Relaxed point defects in S2TeSeZn4 (I-4)

Each is one defect in a periodic cell, named by the atoms that it adds and removes. Nearby atoms may have rearranged, and its site needn't be the most stable one. Unless it was free, the lattice is the bulk crystal's, which may come from another functional.

P in place of one S atom (PS11Se6Te6Zn24, charge +1), loosely relaxed in r2SCAN:
48
Lattice="2.8218 -8.4655 -5.6244 2.8218 8.4655 -5.6244 8.4655 -2.8218 5.6244" pbc="T T T"
P 4.966 2.613 -9.007
S 5.66 -2.855 -8.444
Se 8.433 0.016 -8.416
Zn 3.959 1.55 -7.196
Zn 4.187 -4.083 -7.076
Zn 7.079 -1.58 -7.074
S 2.902 -2.707 -5.662
Te 5.643 0.126 -5.748
S 2.872 8.304 -5.662
Te 5.625 -5.661 -5.597
S 8.456 -2.82 -5.64
Te 5.646 5.602 -5.616
Te 11.626 -0.162 -5.281
Zn 3.929 -7.118 -4.245
Zn 7.251 -4.212 -4.193
Zn 12.846 -4.242 -4.176
Zn 4.131 -1.321 -4.229
Zn 7.183 1.466 -4.164
Zn 4.062 4.103 -4.156
Zn 9.708 -1.566 -4.132
Se 5.713 -2.747 -2.892
S 8.497 0.012 -2.854
S 8.462 -5.715 -2.796
Se 11.184 -2.997 -2.813
S 2.854 0.026 -2.815
Se 5.653 2.819 -2.805
Se 11.237 2.896 -2.772
S 8.433 5.697 -2.773
Zn 6.858 -6.787 -1.585
Zn 1.432 -1.269 -1.501
Zn 7.042 -1.191 -1.476
Zn 9.858 -4.433 -1.419
Zn 9.932 1.24 -1.447
Zn 4.306 1.274 -1.435
Zn 6.995 4.387 -1.446
Zn 4.742 -4.009 -1.136
Te 8.46 -2.789 0.012
S 5.639 -0.018 -0.009
S 11.248 -0.018 0.012
Te 8.441 2.787 -0.008
S 5.745 -5.663 0.069
Zn 6.913 1.287 1.449
Zn 6.919 -4.194 1.53
Zn 4.368 -1.31 1.465
Zn 10.019 -1.325 1.495
Zn 10.203 -6.536 1.6
Se 8.449 -0.015 2.859
Zn 7.194 -1.672 4.194

P in place of one S atom (PS11Se6Te6Zn24, charge +3), loosely relaxed in r2SCAN:
48
Lattice="2.8218 -8.4655 -5.6244 2.8218 8.4655 -5.6244 8.4655 -2.8218 5.6244" pbc="T T T"
S 5.661 2.716 -8.487
S 5.714 -2.851 -8.373
Zn 4.188 -4.074 -7.062
Zn 4.185 1.556 -7.069
Zn 7.154 -1.503 -7.049
S 8.491 -2.794 -5.611
Te 5.63 0.006 -5.572
S 8.428 2.735 -5.636
S 2.837 2.766 -5.583
Te 5.611 5.601 -5.616
Te 5.737 -5.405 -5.476
Zn 4.451 -1.913 -4.441
Zn 4.18 -7.116 -4.283
Zn 9.731 -1.442 -4.196
Zn 7.229 1.432 -4.097
Zn 4.071 4.105 -4.137
Zn 7.334 -4.035 -4.015
Zn 12.568 -4.485 -3.791
Se 11.164 2.578 -3.006
S 8.392 5.587 -2.905
Se 5.662 -8.453 -2.844
Se 11.267 -2.789 -2.776
S 8.471 -0.053 -2.794
Se 5.635 2.783 -2.775
S 8.483 -5.599 -2.731
Se 5.666 -2.843 -2.651
S 2.284 0.377 -2.201
Zn 1.219 -1.762 -1.649
Zn 7.011 -6.915 -1.457
Zn 4.266 -4.513 -1.488
Zn 6.933 4.423 -1.473
Zn 9.928 -4.328 -1.388
Zn 7.021 -1.209 -1.381
Zn 9.954 1.126 -1.435
Zn 4.302 1.424 -1.256
P 0.665 0.414 -0.765
Te 8.552 -8.617 -0.104
Te 8.513 2.839 -0.058
S 11.257 -5.684 -0.005
S 5.635 0.035 0.024
Te 8.45 -2.818 0.086
Zn 10.085 -7.15 1.372
Zn 6.824 -4.338 1.386
Zn 4.363 -1.319 1.405
Zn 6.789 1.492 1.414
Zn 9.906 -1.237 1.472
Se 8.406 0.191 2.752
Zn 7.107 -1.625 3.875

P in place of one S atom (PS11Se6Te6Zn24, charge +2, atomic moments summing to 0.6 μB), relaxed in r2SCAN:
48
Lattice="2.8218 -8.4655 -5.6244 2.8218 8.4655 -5.6244 8.4655 -2.8218 5.6244" pbc="T T T"
S 5.629 -2.787 -8.401
Se 8.448 -0.028 -8.424
S 5.682 2.899 -8.26
Zn 4.18 -4.077 -7.065
Zn 7.113 -1.594 -7.018
Zn 4.19 1.596 -7.003
Te 5.588 -5.705 -5.608
S 2.821 -2.883 -5.585
S 8.47 -2.846 -5.585
Te 5.665 -0.002 -5.606
S 8.463 2.78 -5.627
S 2.843 2.878 -5.626
Te 5.553 5.76 -5.596
Te 11.715 -0.476 -5.498
P 13.539 -2.312 -5.429
Zn 7.183 -4.184 -4.157
Zn 4.107 -1.493 -4.201
Zn 9.718 -1.578 -4.059
Zn 7.189 1.464 -4.139
Zn 4.042 4.207 -4.135
Zn 3.98 -7.059 -4.02
Zn 12.75 -4.114 -3.973
S 2.849 0.042 -2.895
Se 11.223 2.759 -2.932
S 8.476 -5.677 -2.799
Se 5.65 -2.814 -2.801
S 8.514 0.024 -2.838
Se 5.632 2.858 -2.82
Se 11.208 -2.849 -2.59
Zn 1.523 -1.469 -1.847
Zn 6.778 -6.722 -1.687
Zn 7.022 -1.223 -1.506
Zn 4.3 1.274 -1.486
Zn 6.977 4.406 -1.46
Zn 4.32 -4.28 -1.356
Zn 9.936 1.258 -1.436
Zn 9.884 -4.48 -1.334
S 5.681 0.049 -0.062
Te 8.443 -2.803 -0.007
Te 8.525 2.919 -0.015
Zn 6.868 -4.291 1.371
Zn 10.07 -1.326 1.362
Zn 4.401 -1.246 1.372
Zn 6.908 1.381 1.401
Zn 10.117 -7.046 1.522
S 5.554 -2.848 2.664
Se 8.526 0.063 2.692
Zn 7.295 -1.754 3.632

P in place of one S atom (PS31Se16Te16Zn64, charge -1), relaxed in r2SCAN:
128
Lattice="0 -11.2873 -11.2489 -11.2873 0 -11.2489 11.2873 0 -11.2489" pbc="T T T"
P 0 -8.465 -30.931
Zn -1.444 -9.646 -29.616
S -2.835 -8.467 -28.098
S 2.839 -8.464 -28.097
Zn -4.073 -9.806 -26.659
Zn 1.564 -9.825 -26.681
Zn -1.562 -7.106 -26.683
Se 0.001 -8.467 -25.31
Se 5.645 -8.471 -25.311
S 2.822 -5.643 -25.307
Zn -6.995 -10.026 -23.95
Zn -1.346 -10.032 -23.954
Zn 4.298 -10.038 -23.956
Zn -4.297 -6.894 -23.956
Zn 1.347 -6.9 -23.956
Zn -1.355 -4.387 -23.953
Te -8.466 -8.491 -22.5
Te -2.826 -8.469 -22.494
Te 2.825 -8.467 -22.496
S -0.001 -5.643 -22.497
Zn -10.11 -9.911 -20.998
Zn -4.401 -9.939 -21.034
Zn 1.259 -9.939 -21.039
Zn 6.92 -9.938 -21.043
Zn -6.922 -6.994 -21.046
Zn -1.258 -6.992 -21.041
Zn 4.399 -6.993 -21.036
Zn -4.397 -4.296 -21.043
Zn 1.25 -4.285 -21.039
Zn -1.262 -1.323 -21.04
S -5.652 -8.467 -19.685
S -0.001 -8.466 -19.687
S 5.649 -8.465 -19.684
Se -8.454 -5.635 -19.675
Se -2.824 -5.645 -19.685
Se 2.822 -5.642 -19.687
S -0.004 -2.815 -19.69
S 5.644 -2.824 -19.684
Se -2.833 -0.01 -19.675
Zn -9.84 -7.288 -18.369
Zn -7.144 -9.723 -18.33
Zn -1.474 -9.724 -18.328
Zn 4.18 -9.716 -18.326
Zn -4.182 -7.216 -18.328
Zn 1.473 -7.208 -18.328
Zn 7.144 -7.211 -18.328
Zn -7.122 -4.074 -18.344
Zn -1.473 -4.064 -18.332
Zn 4.172 -4.07 -18.323
Zn -4.166 -1.568 -18.343
Zn 1.472 -1.545 -18.325
S -2.822 -8.467 -16.876
S 2.821 -8.464 -16.875
Te -11.264 -5.647 -16.876
Te -5.649 -5.644 -16.875
Te -0.003 -5.644 -16.876
Te 5.643 -5.647 -16.877
S -8.461 -2.819 -16.873
S -2.825 -2.822 -16.872
S 2.821 -2.819 -16.872
Te -5.642 -0.004 -16.873
Te -0.022 -0.003 -16.871
Zn -4.081 -9.821 -15.417
Zn 1.563 -9.813 -15.411
Zn -7.213 -7.124 -15.408
Zn -1.567 -7.12 -15.412
Zn 4.08 -7.112 -15.415
Zn -9.728 -4.174 -15.418
Zn -4.076 -4.174 -15.419
Zn 1.571 -4.168 -15.413
Zn 7.21 -4.174 -15.418
Zn -7.213 -1.469 -15.416
Zn -1.56 -1.47 -15.416
Zn 4.077 -1.471 -15.415
Se -0.001 -8.467 -14.061
Se 5.644 -8.463 -14.062
S -2.823 -5.643 -14.066
S 2.824 -5.643 -14.066
S 8.464 -5.642 -14.061
Se -5.643 -2.822 -14.061
Se 0.004 -2.822 -14.062
Se 5.644 -2.824 -14.063
Se 11.284 -2.824 -14.061
S -2.822 0 -14.057
S 2.823 -0.003 -14.06
Zn -1.362 -10.032 -12.687
Zn -4.293 -6.904 -12.702
Zn 1.36 -6.902 -12.687
Zn -6.997 -4.39 -12.701
Zn -1.34 -4.394 -12.711
Zn 4.293 -4.391 -12.705
Zn -9.949 -1.251 -12.709
Zn -4.291 -1.253 -12.7
Zn 1.355 -1.258 -12.704
Zn 6.993 -1.254 -12.705
Te -2.827 -8.447 -11.252
S -5.644 -5.639 -11.251
S 0.002 -5.628 -11.276
S 5.643 -5.644 -11.253
S 5.646 0.001 -11.252
Te -8.466 -2.82 -11.248
Te -2.823 -2.829 -11.249
Te 2.822 -2.825 -11.248
Te 8.46 -2.825 -11.247
S -5.642 -0.003 -11.25
S 0.004 0 -11.247
Zn -1.179 -7.024 -9.754
Zn -4.388 -4.303 -9.773
Zn 1.257 -4.322 -9.79
Zn -1.25 -1.36 -9.793
Zn 4.393 -1.35 -9.798
Zn -6.898 -1.344 -9.773
Se -2.827 -5.639 -8.45
S 0.001 -2.83 -8.44
S 5.643 -2.821 -8.443
Se -8.458 -0.01 -8.449
Se -2.82 -0.005 -8.439
Se 2.825 -0.001 -8.436
Zn -1.472 -4.102 -7.076
Zn -4.171 -1.576 -7.076
Zn 1.472 -1.58 -7.083
S -2.821 -2.825 -5.624
Te -5.645 -0.003 -5.629
Te -0.001 -0.006 -5.626
Zn -1.573 -1.479 -4.164
S -2.826 -0.003 -2.818
S 2.82 0 -2.816
S -0.002 -0.015 -0.025
